Relaxed structures: Pm-3n Mo3Ga(110) on I23 Bi12GeO20(110)

2 cells of Mo3Ga(110) on 1 of Bi12GeO20(110), with [1-1-1] along [1-1-1]; the film is strained by +2.5% and +2.5% in the plane and −1.7% along its normal. The learned potential PET-MAD placed the film on the substrate, for up to three pairs of terminations. DFT then relaxed up to 6 Å on each side of the interface, with the rest of the substrate held and the rest of the film rigid, and the same atoms of each slab alone.

The interface (36 Bi, 16 Ga, 3 Ge, 48 Mo and 60 O atoms), relaxed in r2SCAN+rVV10:
163
Lattice="8.7578 0 0 -2.9193 8.257 0 0 0 48" pbc="T T F"
Bi 3.986 3.894 6.56
O 4.579 6.088 6.863
O 2.211 4.739 7.164
O -1.004 3.807 7.256
O 2.108 8.01 7.397
Bi 6.62 5.677 7.699
Bi 2.961 0.207 7.755
O 3.488 2.208 7.91
O 5.245 4.147 8.344
Bi 2.96 6.446 8.386
O 0.713 0.889 8.518
Bi 0.623 3.514 8.502
Bi 6.081 2.1 8.862
O 0.503 5.673 9.029
O 6.378 6.574 9.785
O 3.364 0.032 9.857
Ge 0.044 0.052 9.886
O 7.042 0.07 9.921
O 7.624 3.202 9.954
O 5.091 2.379 10.731
Bi 2.974 1.863 11.037
Bi 0.081 6.318 10.952
Bi 4.885 4.929 11.272
O 0.633 0.744 11.396
O 2.174 6.314 11.558
O 0.747 4.045 11.784
Bi -0.931 2.827 12.081
Bi 3.039 8.068 12.297
O 6.607 4.652 12.439
O 3.513 0.578 12.613
O 3.687 3.736 12.665
O 4.696 6.641 12.704
Bi -2.164 7.536 13.441
Bi 1.988 4.601 13.518
O 8.131 0.593 14.293
O 1.776 2.512 14.255
O 2.293 7.633 14.346
O -0.735 3.651 14.52
Bi 3.675 1.426 14.662
Bi 5.895 4.193 14.878
O 6.432 6.185 15.2
O 2.293 0.031 15.374
O 3.51 4.964 15.608
Bi 0.119 2.151 15.695
Bi 3.675 7.552 15.91
Bi 0.119 6.295 16.022
O 6.432 1.494 16.201
O 3.51 2.458 17.055
O 1.147 4.128 17.055
Ge 2.919 4.128 17.055
O 6.348 4.128 17.055
O 1.776 7.361 17.055
O -0.735 6.563 17.909
Bi 5.895 2.211 18.088
Bi 5.895 5.982 18.199
Bi 1.988 0.829 18.414
O 3.51 4.964 18.502
O -0.735 2.172 18.736
O 3.687 8.126 18.909
Bi 1.988 6.955 19.232
Bi 0.119 3.94 19.447
O 3.687 0.524 19.59
O 6.432 4.706 19.763
O -2.151 7.864 19.816
O 1.776 2.512 19.855
Bi 3.675 3.408 20.592
Bi 7.827 0.472 20.669
O 2.293 4.722 21.444
O 4.696 6.641 21.406
O -0.627 3.505 21.497
O 2.184 7.78 21.67
Bi 6.594 5.554 21.813
Bi 2.976 0.064 22.028
O 3.607 2.046 22.358
O 0.667 0.716 22.63
O 5.148 4.208 22.574
Bi 3.046 6.24 22.825
Bi 6 2.226 23.062
Bi 0.583 3.61 23.252
O 0.619 5.765 23.365
Ge 0.254 0.076 24.202
O 2.999 0.072 24.204
O 7.239 0.122 24.203
O 7.31 3.627 24.236
O -2.239 6.602 24.326
O 5.141 1.732 24.923
Bi 2.934 1.931 25.174
Bi 0.359 6.426 25.4
O 0.742 1.173 25.481
Bi 5.732 4.949 25.542
O 2.421 6.82 25.494
O 0.971 4.184 25.688
Bi 6.323 0.226 26.175
Bi -0.354 3.044 26.901
O 4.994 6.671 26.881
O -1.408 5.186 26.987
O 3.094 0.921 27.079
O 5.749 2.982 27.159
Bi 2.867 4.303 27.736
Mo 2.33 1.473 28.719
Mo -0.796 5.938 28.725
Mo 4.897 6.228 28.694
Mo 5.534 2.491 28.872
Mo 0.795 4.096 29.712
Mo -0.643 1.999 29.79
Mo 2.295 6.205 29.802
Mo 3.726 8.236 29.805
Mo -2.049 7.677 30.282
Mo 3.759 0.499 30.39
Mo 3.792 3.541 30.438
Mo 6.616 4.621 30.374
Ga 1.621 2 31.331
Ga 0.048 6.189 31.337
Ga 4.527 6.121 31.383
Ga 5.923 2.031 31.455
Mo 8.167 0.472 32.172
Mo -0.622 3.555 32.184
Mo 2.283 4.606 32.176
Mo 2.295 7.677 32.217
Mo -2.084 6.138 33.038
Mo -0.632 8.206 33.035
Mo 3.74 2.012 33.054
Mo 5.198 4.084 33.075
Mo 6.708 1.483 33.922
Mo 0.822 2.545 33.908
Mo 0.839 5.617 33.901
Mo 3.737 6.673 33.91
Ga -1.355 4.077 34.761
Ga 3.022 4.076 34.76
Ga -2.816 8.205 34.76
Ga 1.564 8.205 34.761
Mo 2.296 1.495 35.611
Mo 5.21 2.532 35.608
Mo 5.215 5.624 35.611
Mo -0.628 6.66 35.608
Mo -0.626 2.012 36.477
Mo 0.834 4.077 36.477
Mo 2.293 6.14 36.477
Mo 3.753 8.206 36.477
Mo 3.742 0.477 37.341
Mo 3.767 3.556 37.339
Mo 6.661 4.606 37.341
Mo -2.071 7.684 37.339
Ga 1.572 2.013 38.169
Ga 5.937 2.021 38.169
Ga 0.099 6.15 38.169
Ga 4.491 6.141 38.169
Mo 8.062 0.518 39.033
Mo -0.555 3.516 39.031
Mo 2.224 4.647 39.033
Mo 2.364 7.645 39.031
Mo 3.753 2.017 39.839
Mo 5.212 4.082 39.837
Mo -2.085 6.146 39.839
Mo -0.627 8.211 39.837
Mo 6.598 1.55 40.714
Mo 0.914 2.484 40.715
Mo 0.759 5.678 40.714
Mo 3.833 6.612 40.715
Ga -1.324 4.055 41.481
Ga 2.999 4.107 41.484
Ga -2.839 8.235 41.484
Ga 1.595 8.184 41.481

The strained slab of Pm-3n Mo3Ga(110) alone (16 Ga and 48 Mo atoms), relaxed in r2SCAN+rVV10:
64
Lattice="8.7578 0 0 -2.9193 8.257 0 0 0 25.6" pbc="T T F"
Mo 1.892 1.429 6.494
Mo 5.279 2.137 6.494
Mo 4.811 5.557 6.494
Mo -0.56 6.265 6.494
Mo -0.613 1.984 7.365
Mo 0.793 4.081 7.367
Mo 2.306 6.113 7.365
Mo 3.713 8.21 7.367
Mo 3.69 0.487 7.886
Mo 3.79 3.513 7.885
Mo 6.609 4.615 7.886
Mo -2.048 7.641 7.885
Ga 1.58 1.988 9
Ga 5.908 2.024 9
Ga 4.499 6.116 9
Ga 0.07 6.152 9
Mo 8.135 0.438 9.759
Mo -0.657 3.559 9.759
Mo 2.296 4.567 9.759
Mo 2.262 7.687 9.759
Mo 3.721 1.995 10.649
Mo 5.201 4.045 10.648
Mo -2.118 6.123 10.649
Mo -0.637 8.174 10.648
Mo 6.677 1.454 11.495
Mo 0.786 2.523 11.495
Mo 0.839 5.583 11.495
Mo 3.706 6.651 11.495
Ga -1.372 4.059 12.344
Ga 3.005 4.059 12.343
Ga -2.833 8.187 12.343
Ga 1.547 8.188 12.344
Mo 2.278 1.477 13.194
Mo 5.193 2.514 13.191
Mo 5.198 5.606 13.194
Mo -0.645 6.642 13.191
Mo -0.643 1.994 14.059
Mo 0.817 4.059 14.059
Mo 2.276 6.122 14.059
Mo 3.736 8.188 14.059
Mo 3.725 0.459 14.924
Mo 3.75 3.538 14.922
Mo 6.644 4.588 14.924
Mo -2.088 7.666 14.922
Ga 1.555 1.995 15.752
Ga 5.92 2.003 15.752
Ga 0.082 6.132 15.752
Ga 4.474 6.123 15.752
Mo 8.045 0.5 16.616
Mo -0.572 3.498 16.613
Mo 2.207 4.629 16.616
Mo 2.347 7.627 16.613
Mo 3.736 1.999 17.422
Mo 5.195 4.065 17.42
Mo -2.102 6.128 17.422
Mo -0.644 8.193 17.42
Mo 6.58 1.532 18.297
Mo 0.897 2.466 18.298
Mo 0.742 5.66 18.297
Mo 3.816 6.594 18.298
Ga -1.341 4.037 19.064
Ga 2.982 4.089 19.067
Ga -2.856 8.217 19.067
Ga 1.578 8.166 19.064

The interface (36 Bi, 16 Ga, 3 Ge, 48 Mo and 60 O atoms), relaxed in r2SCAN+rVV10:
163
Lattice="8.7578 0 0 -2.9193 8.257 0 0 0 50.4" pbc="T T F"
Bi 3.986 3.894 7.505
O 4.579 6.088 7.808
O 2.211 4.739 8.11
O -1.004 3.807 8.202
O 2.108 8.01 8.343
Bi 6.62 5.677 8.645
Bi 2.961 0.207 8.7
O 3.488 2.208 8.856
O 5.245 4.147 9.289
Bi 2.96 6.446 9.332
Bi 0.623 3.514 9.447
O 0.713 0.889 9.464
Bi 6.081 2.1 9.807
O 0.503 5.673 9.975
O 6.378 6.574 10.731
O 3.364 0.032 10.803
Ge 0.044 0.052 10.831
O 7.042 0.07 10.866
O 7.624 3.202 10.9
O 5.091 2.379 11.676
Bi 0.081 6.318 11.897
Bi 2.974 1.863 11.982
Bi 4.885 4.929 12.218
O 0.633 0.744 12.341
O 2.174 6.314 12.503
O 0.747 4.045 12.729
Bi -0.931 2.827 13.027
Bi 3.039 8.068 13.242
O 6.607 4.652 13.385
O 3.513 0.578 13.558
O 3.687 3.736 13.611
O 4.696 6.641 13.649
Bi -2.164 7.536 14.387
Bi 1.988 4.601 14.464
O 8.131 0.593 15.239
O 1.776 2.512 15.201
O 2.293 7.633 15.292
O -0.735 3.651 15.465
Bi 3.675 1.426 15.608
Bi 5.895 4.193 15.823
O 6.432 6.185 16.146
O 2.293 0.031 16.32
Bi 0.119 2.151 16.641
O 3.51 4.964 16.554
Bi 3.675 7.552 16.856
Bi 0.119 6.295 16.968
O 6.432 1.494 17.146
O 3.51 2.458 18
O 1.147 4.128 18
Ge 2.919 4.128 18
O 6.348 4.128 18
O 1.776 7.361 18
O -0.735 6.563 18.855
Bi 5.895 2.211 19.033
Bi 5.895 5.982 19.145
Bi 1.988 0.829 19.36
O 3.51 4.964 19.447
O -0.735 2.172 19.681
O 3.687 8.126 19.855
Bi 1.988 6.955 20.178
Bi 0.119 3.94 20.393
O 3.687 0.524 20.536
O 6.432 4.706 20.709
O 1.776 2.512 20.8
O -2.151 7.864 20.762
Bi 3.675 3.408 21.537
Bi 7.827 0.472 21.614
O -0.627 3.505 22.443
O 2.293 4.722 22.39
O 4.696 6.641 22.352
O 2.184 7.78 22.616
Bi 6.594 5.554 22.759
Bi 2.976 0.064 22.974
O 3.513 2.063 23.265
O 0.569 0.566 23.545
O 5.204 4.184 23.526
Bi 3.027 6.256 23.77
Bi 0.789 3.473 24.017
Bi 5.893 2.175 24.066
O 0.573 5.65 24.272
O 7.57 3.211 25.068
Ge -2.853 8.246 25.115
O 3.305 0.058 25.195
O 7.056 0.074 25.282
O 6.32 6.547 25.365
O 5.174 2.327 26.011
O 0.724 1.166 26.237
Bi 0.197 6.241 26.28
O 2.337 6.479 26.535
Bi 3.126 1.672 26.615
O 0.838 4.063 26.565
Bi 5.059 5.009 26.62
Bi -0.658 2.739 27.086
Bi 3.159 8.17 27.368
O 6.895 4.784 27.604
O 4.613 6.583 28.203
O 4.647 3.489 28.338
O 1.251 0.484 28.826
Bi 1.92 4.571 29.134
Ga 3.754 0.482 29.322
Ga 6.729 4.659 29.463
Mo 4.546 2.95 30.074
Mo 4.093 6.405 30.104
Mo -1.528 7.323 30.117
Mo 1.157 1.915 30.178
Mo 5.791 0.434 31.108
Mo 7.162 2.548 31.142
Mo 1.287 6.729 31.06
Mo -0.098 4.578 31.158
Mo 2.764 1.042 31.828
Mo 5.587 5.158 31.758
Mo 5.678 8.191 31.797
Mo 2.856 4.04 31.851
Ga 4.957 2.539 32.741
Ga -0.928 6.683 32.708
Ga 0.621 2.499 32.764
Ga 3.506 6.616 32.764
Mo 7.156 4.087 33.55
Mo 7.13 0.993 33.584
Mo 1.296 5.11 33.552
Mo 1.334 8.201 33.564
Mo 1.329 0.456 34.434
Mo 2.771 2.541 34.437
Mo 4.244 4.594 34.441
Mo 5.693 6.668 34.434
Mo 5.696 2.016 35.287
Mo -0.154 3.058 35.289
Mo -0.142 6.144 35.287
Mo 2.766 7.186 35.289
Ga 3.501 0.471 36.139
Ga 7.879 0.471 36.138
Ga 2.041 4.6 36.138
Ga 6.421 4.6 36.139
Mo 1.314 2.018 36.989
Mo 4.229 3.055 36.987
Mo 4.233 6.147 36.989
Mo -1.61 7.184 36.987
Mo 5.679 0.477 37.84
Mo 7.143 2.544 37.842
Mo -0.159 4.605 37.84
Mo 1.304 6.672 37.842
Mo 2.775 0.99 38.738
Mo 2.789 4.076 38.697
Mo 5.695 5.118 38.738
Mo 5.708 8.205 38.697
Ga 4.95 2.549 39.535
Ga 0.569 2.55 39.51
Ga -0.889 6.677 39.535
Ga 3.488 6.679 39.51
Mo 7.077 1.043 40.408
Mo 1.238 5.172 40.408
Mo 7.194 4.056 40.559
Mo 1.356 8.185 40.559
Mo 1.249 0.484 41.165
Mo 2.744 2.591 41.167
Mo 4.168 4.612 41.165
Mo 5.664 6.719 41.167
Mo 5.672 2.039 42.01
Mo 0.005 2.935 42.047
Mo -0.167 6.168 42.01
Mo 2.924 7.063 42.047
Ga 7.84 0.495 42.9
Ga 2.001 4.623 42.9

The strained slab of Pm-3n Mo3Ga(110) alone (16 Ga and 48 Mo atoms), relaxed in r2SCAN+rVV10:
64
Lattice="8.7578 0 0 -2.9193 8.257 0 0 0 26.88" pbc="T T F"
Ga 3.431 0.498 6.696
Ga 6.352 4.625 6.696
Mo 1.269 2.026 7.548
Mo 4.363 2.937 7.505
Mo 4.187 6.149 7.548
Mo -1.476 7.064 7.505
Mo 5.567 0.497 8.408
Mo 7.072 2.615 8.408
Mo -0.271 4.625 8.408
Mo 1.233 6.745 8.408
Mo 2.762 4.072 8.996
Mo 5.681 8.199 8.998
Mo 2.672 1.039 9.179
Mo 5.592 5.167 9.18
Ga 0.546 2.545 10.032
Ga 3.464 6.673 10.032
Ga 4.892 2.568 10.066
Ga -0.946 6.696 10.066
Mo 7.119 0.991 10.845
Mo 1.281 5.12 10.846
Mo 7.142 4.072 10.876
Mo 1.304 8.202 10.876
Mo 1.279 0.484 11.74
Mo 2.731 2.539 11.74
Mo 4.197 4.612 11.741
Mo 5.65 6.667 11.739
Mo 5.669 2.016 12.589
Mo -0.18 3.058 12.59
Mo -0.169 6.144 12.589
Mo 2.739 7.186 12.59
Ga 3.475 0.471 13.441
Ga 7.852 0.471 13.44
Ga 2.014 4.6 13.44
Ga 6.394 4.6 13.441
Mo 1.287 2.018 14.291
Mo 4.202 3.055 14.288
Mo 4.206 6.147 14.291
Mo -1.637 7.184 14.288
Mo 5.653 0.477 15.142
Mo 7.116 2.544 15.143
Mo -0.186 4.605 15.142
Mo 1.278 6.672 15.143
Mo 2.749 0.99 16.04
Mo 2.762 4.076 15.998
Mo 5.668 5.118 16.04
Mo 5.681 8.205 15.998
Ga 4.923 2.549 16.837
Ga 0.542 2.55 16.812
Ga -0.916 6.677 16.837
Ga 3.461 6.679 16.812
Mo 7.05 1.043 17.71
Mo 1.211 5.172 17.71
Mo 7.168 4.056 17.861
Mo 1.329 8.185 17.861
Mo 1.222 0.484 18.467
Mo 2.717 2.591 18.468
Mo 4.142 4.612 18.467
Mo 5.637 6.719 18.468
Mo 5.645 2.039 19.311
Mo -0.022 2.935 19.349
Mo -0.194 6.168 19.311
Mo 2.897 7.063 19.349
Ga 7.813 0.495 20.201
Ga 1.974 4.623 20.201

The interface (36 Bi, 16 Ga, 3 Ge, 48 Mo and 60 O atoms), relaxed in r2SCAN+rVV10:
163
Lattice="8.7578 0 0 -2.9193 8.257 0 0 0 48" pbc="T T F"
Bi 3.986 3.894 6.68
O 4.579 6.088 6.984
O 2.211 4.739 7.285
O -1.004 3.807 7.377
O 2.108 8.01 7.518
Bi 6.62 5.677 7.82
Bi 2.961 0.207 7.875
O 3.488 2.208 8.031
O 5.245 4.147 8.464
Bi 2.96 6.446 8.507
O 0.713 0.889 8.639
Bi 0.623 3.514 8.622
Bi 6.081 2.1 8.982
O 0.503 5.673 9.149
O 6.378 6.574 9.906
O 3.364 0.032 9.978
Ge 0.044 0.052 10.006
O 7.042 0.07 10.041
O 7.624 3.202 10.075
O 5.091 2.379 10.851
Bi 0.081 6.318 11.072
Bi 2.974 1.863 11.158
Bi 4.885 4.929 11.393
O 0.633 0.744 11.516
O 2.174 6.314 11.678
O 0.747 4.045 11.904
Bi -0.931 2.827 12.202
Bi 3.039 8.068 12.417
O 6.607 4.652 12.56
O 3.513 0.578 12.733
O 3.687 3.736 12.786
O 4.696 6.641 12.824
Bi 1.988 4.601 13.639
Bi -2.164 7.536 13.562
O 8.131 0.593 14.414
O 1.776 2.512 14.376
O 2.293 7.633 14.467
O -0.735 3.651 14.64
Bi 3.675 1.426 14.783
Bi 5.895 4.193 14.998
O 6.432 6.185 15.321
O 2.293 0.031 15.494
O 3.51 4.964 15.729
Bi 0.119 2.151 15.816
Bi 3.675 7.552 16.031
Bi 0.119 6.295 16.142
O 6.432 1.494 16.321
O 3.51 2.458 17.175
O 1.147 4.128 17.175
Ge 2.919 4.128 17.175
O 6.348 4.128 17.175
O 1.776 7.361 17.175
O -0.735 6.563 18.029
Bi 5.895 2.211 18.208
Bi 5.895 5.982 18.32
Bi 1.988 0.829 18.535
O 3.51 4.964 18.622
O -0.735 2.172 18.856
O 3.687 8.126 19.03
Bi 1.988 6.955 19.353
Bi 0.119 3.94 19.568
O 3.687 0.524 19.71
O 6.432 4.706 19.884
O -2.151 7.864 19.937
O 1.776 2.512 19.975
Bi 3.675 3.408 20.712
Bi 7.827 0.472 20.789
O 4.696 6.641 21.527
O -0.627 3.505 21.618
O 2.293 4.722 21.565
O 2.184 7.78 21.791
Bi 6.594 5.554 21.934
Bi 2.976 0.064 22.149
O 3.558 2.049 22.451
O 5.21 4.175 22.695
O 0.621 0.706 22.771
Bi 3.052 6.257 22.963
Bi 5.996 2.197 23.189
Bi 0.761 3.513 23.208
O 0.507 5.692 23.366
O 7.123 0.063 24.28
O 7.551 3.245 24.346
Ge -2.78 8.244 24.29
O 3.044 0.106 24.401
O 6.42 6.536 24.433
O 5.169 1.972 25.124
Bi 0.056 6.356 25.326
O 2.191 6.752 25.41
O 0.678 0.978 25.649
Bi 3.071 1.789 25.747
O 0.927 4.051 25.672
Bi 5.383 4.882 25.959
Bi 6.094 0.084 26.272
Bi -0.476 2.734 26.457
O 4.738 6.635 26.929
O 3.949 0.608 27.287
O 7.015 4.754 27.304
O 4.681 3.443 27.646
Bi 2.011 5.123 27.721
Ga 0.027 6.631 28.741
Ga 1.548 2.385 28.776
Ga 5.956 2.39 28.752
Ga 4.583 6.624 28.788
Mo 3.932 0.709 29.365
Mo 6.999 4.842 29.362
Mo 3.807 3.916 29.451
Mo -2.049 8.183 29.528
Mo 6.699 0.373 30.357
Mo -0.613 2.422 30.382
Mo 0.836 4.51 30.416
Mo 2.31 6.585 30.392
Mo 2.449 1.888 31.147
Mo 5.336 5.921 31.102
Mo 5.238 2.944 31.2
Mo -0.605 7.116 31.191
Ga 0.159 0.332 32.034
Ga 3.083 4.478 32.041
Ga 4.526 0.374 32.063
Ga -1.322 4.499 32.071
Mo 6.76 1.875 32.892
Mo 0.879 2.93 32.871
Mo 0.924 6.013 32.902
Mo 3.813 7.058 32.862
Mo 2.352 0.355 33.743
Mo 5.268 4.476 33.748
Mo -2.029 6.544 33.748
Mo 3.817 2.416 33.763
Mo 8.189 0.87 34.608
Mo -0.557 3.957 34.607
Mo 2.351 4.999 34.608
Mo 2.362 8.085 34.607
Ga 1.626 2.412 35.457
Ga 6.006 2.413 35.459
Ga 0.167 6.541 35.459
Ga 4.545 6.541 35.457
Mo 3.813 0.868 36.306
Mo 3.818 3.959 36.308
Mo 6.733 4.996 36.306
Mo -2.021 8.088 36.308
Mo 6.735 0.348 37.143
Mo 0.897 4.476 37.143
Mo -0.565 2.414 37.181
Mo 2.354 6.542 37.181
Mo 2.357 1.91 38.036
Mo 5.277 2.926 38.037
Mo 5.276 6.039 38.036
Mo -0.562 7.055 38.037
Ga 0.141 0.351 38.815
Ga 4.578 0.356 38.813
Ga -1.26 4.485 38.813
Ga 3.06 4.48 38.815
Mo 6.805 1.881 39.865
Mo 0.831 2.951 39.863
Mo 0.967 6.01 39.865
Mo 3.75 7.079 39.863
Mo 2.359 0.352 40.435
Mo 3.797 2.408 40.392
Mo 5.279 4.481 40.435
Mo -2.041 6.537 40.392
Mo -0.201 1.011 41.295
Mo -0.94 3.816 41.29
Mo 2.719 5.139 41.295
Mo 1.98 7.944 41.29

The strained slab of Pm-3n Mo3Ga(110) alone (16 Ga and 48 Mo atoms), relaxed in r2SCAN+rVV10:
64
Lattice="8.7578 0 0 -2.9193 8.257 0 0 0 25.6" pbc="T T F"
Ga 1.647 2.367 6.555
Ga 5.907 2.453 6.555
Ga 4.566 6.496 6.555
Ga 0.069 6.581 6.555
Mo 3.82 0.832 7.266
Mo 3.733 3.989 7.266
Mo 6.739 4.961 7.266
Mo -2.106 8.117 7.266
Mo 6.696 0.345 8.119
Mo -0.602 2.41 8.126
Mo 0.857 4.474 8.119
Mo 2.318 6.538 8.126
Mo 2.397 1.835 8.995
Mo 5.156 2.985 8.994
Mo 5.316 5.963 8.995
Mo -0.683 7.113 8.994
Ga 0.116 0.349 9.827
Ga 4.518 0.343 9.826
Ga -1.321 4.471 9.826
Ga 3.035 4.477 9.827
Mo 6.724 1.877 10.662
Mo 0.829 2.943 10.661
Mo 0.885 6.006 10.662
Mo 3.748 7.071 10.661
Mo 2.317 0.346 11.537
Mo 3.775 2.41 11.541
Mo 5.236 4.474 11.537
Mo -2.064 6.538 11.541
Mo 8.149 0.866 12.392
Mo -0.598 3.953 12.39
Mo 2.31 4.995 12.392
Mo 2.322 8.081 12.39
Ga 1.585 2.408 13.241
Ga 5.965 2.408 13.243
Ga 0.127 6.537 13.243
Ga 4.505 6.536 13.241
Mo 3.773 0.863 14.09
Mo 3.778 3.955 14.092
Mo 6.693 4.992 14.09
Mo -2.061 8.084 14.092
Mo 6.695 0.343 14.927
Mo 0.856 4.472 14.927
Mo -0.605 2.41 14.965
Mo 2.314 6.538 14.965
Mo 2.317 1.906 15.819
Mo 5.236 2.922 15.821
Mo 5.236 6.035 15.819
Mo -0.602 7.051 15.821
Ga 0.101 0.347 16.599
Ga 4.538 0.352 16.597
Ga -1.301 4.48 16.597
Ga 3.02 4.476 16.599
Mo 6.765 1.877 17.649
Mo 0.791 2.947 17.647
Mo 0.927 6.005 17.649
Mo 3.71 7.075 17.647
Mo 2.319 0.348 18.219
Mo 3.757 2.404 18.176
Mo 5.238 4.477 18.219
Mo -2.081 6.533 18.176
Mo -0.241 1.007 19.079
Mo -0.98 3.812 19.074
Mo 2.678 5.135 19.079
Mo 1.939 7.94 19.074
